Relaxed surfaces of PdSe2 (C2/c)

Miller indices refer to the conventional cell with roughly a = 11.0 Å, b = 4.1 Å, c = 6.7 Å, beta = 124.9°. A slab's termination, or an adsorbate's site, needn't be the most stable one. Unless it was free, the lattice is the bulk crystal's, which may come from another functional.

A (100) slab (8 Pd and 16 Se atoms), relaxed in r2SCAN:
24
Lattice="4.1826 0 0 0 6.7124 0 0 0 30.2831" pbc="T T F"
Se 0.852 2.917 7.274
Se 3.33 6.273 7.274
Pd 3.074 1.835 8.379
Pd 1.109 5.191 8.379
Se 1.305 0.627 9.654
Se 2.877 3.983 9.654
Se 1.471 3.289 11.616
Se 2.712 6.645 11.616
Pd 3.157 2.019 12.887
Pd 1.026 5.375 12.887
Se 0.677 0.754 14.163
Se 3.506 4.11 14.163
Se 3.506 0.136 16.12
Se 0.677 3.492 16.12
Pd 3.157 2.227 17.396
Pd 1.026 5.583 17.396
Se 1.471 0.957 18.667
Se 2.712 4.314 18.667
Se 2.877 0.263 20.629
Se 1.305 3.619 20.629
Pd 3.074 2.411 21.904
Pd 1.109 5.768 21.904
Se 0.852 1.33 23.009
Se 3.33 4.686 23.009

A (111) slab (10 Pd and 20 Se atoms), relaxed in r2SCAN:
30
Lattice="5.8614 0 0 2.0964 7.626 0 0 0 28.3669" pbc="T T F"
Se 6.18 2.073 7.119
Se 1.718 0.214 7.541
Pd 5.384 0.172 8.572
Pd 6.691 3.903 8.641
Se 3.217 0.86 9.493
Se 3.973 5.028 9.923
Se 1.615 5.806 9.941
Se 6.229 2.484 10.532
Pd 5.008 6.821 11.341
Pd 3.975 2.97 11.374
Se 1.732 3.443 12.335
Se 0.425 0.074 12.767
Se 3.95 0.929 12.783
Se 4.772 5.214 13.235
Pd 1.473 1.839 14.183
Pd 2.521 5.652 14.183
Se 6.13 6.09 15.132
Se 4.857 2.749 15.584
Se 2.52 3.604 15.6
Se 1.213 0.235 16.032
Pd 4.832 0.708 16.993
Pd 5.895 4.483 17.026
Se 2.577 1.194 17.835
Se 3.426 5.498 18.426
Se 6.93 6.276 18.444
Se 5.59 2.818 18.873
Pd 4.212 7.401 19.726
Pd 3.422 3.506 19.795
Se 1.227 3.463 20.826
Se 2.626 1.605 21.248

A (31-1) slab (10 Pd and 20 Se atoms), relaxed in r2SCAN:
30
Lattice="6.1109 0 0 -2.4996 7.5036 0 0 0 25.8746" pbc="T T F"
Se -2.191 6.755 7.183
Se 3.298 0.708 7.615
Se -0.679 3.502 7.688
Se 2.363 4.995 7.739
Pd 0.039 5.894 7.72
Pd 1.323 2.073 7.763
Se 4.662 3.377 9.986
Se 1.565 1.97 10.144
Pd 3.861 1 10.203
Pd 2.624 4.764 10.199
Se 0.584 6.134 10.418
Se 0.055 0.029 10.468
Se 2.903 4.654 12.663
Se 4.376 1.372 12.9
Pd -0.941 3.73 12.937
Pd -2.191 7.482 12.937
Se -0.148 6.087 12.974
Se 1.325 2.806 13.212
Se -1.938 7.43 15.407
Se 3.645 1.326 15.457
Pd 1.604 2.695 15.676
Se 2.664 5.489 15.731
Pd 0.368 6.459 15.672
Se -0.433 4.083 15.889
Se 1.866 2.464 18.135
Pd 2.905 5.387 18.111
Pd 4.189 1.566 18.154
Se -1.203 3.958 18.187
Se 0.931 6.751 18.26
Se 0.309 0.704 18.691

A (110) slab (16 Pd and 32 Se atoms), relaxed in r2SCAN:
48
Lattice="6.7124 0 0 0.445 9.9067 0 0 0 29.4463" pbc="T T F"
Se 3.042 2.362 7.841
Se 7.049 7.569 8.006
Pd 2.291 9.047 8.447
Se 4.063 5.344 8.545
Se 0.113 0.789 8.926
Pd 1.889 4.246 8.903
Se 6.447 3.157 8.993
Pd 5.395 9.141 8.971
Se 3.718 7.507 9.497
Se 3.451 1.038 9.783
Se 0.645 6.108 9.952
Pd 5.235 5.02 10.728
Pd 1.432 0.236 10.989
Se 3.078 4.121 11.692
Se 6.562 9.07 11.881
Se 0.266 2.349 12.559
Se 3.901 7.294 12.726
Pd 4.87 1.053 12.834
Pd 1.807 5.997 12.782
Se 6.402 4.725 12.901
Se 3.237 9.647 13.022
Se 3.638 2.962 13.784
Se 0.543 7.844 13.886
Pd 1.543 1.972 14.648
Pd 5.17 6.858 14.798
Se 6.17 0.986 15.56
Se 3.075 5.868 15.662
Se 3.92 9.089 16.424
Se 0.311 4.105 16.545
Pd 1.843 7.776 16.612
Se 2.811 1.535 16.721
Pd 4.905 2.833 16.665
Se 6.447 6.481 16.887
Se 0.596 9.667 17.565
Se 3.634 4.708 17.755
Pd 5.28 8.594 18.458
Pd 1.478 3.81 18.718
Se 6.067 2.721 19.495
Se 3.261 7.791 19.663
Se 2.995 1.322 19.95
Pd 4.824 4.584 20.543
Se 0.265 5.673 20.454
Se 6.599 8.041 20.52
Pd 1.762 9.595 20.475
Se 2.649 3.486 20.901
Pd 4.866 9.689 20.999
Se 6.376 1.26 21.44
Se 3.67 6.467 21.605
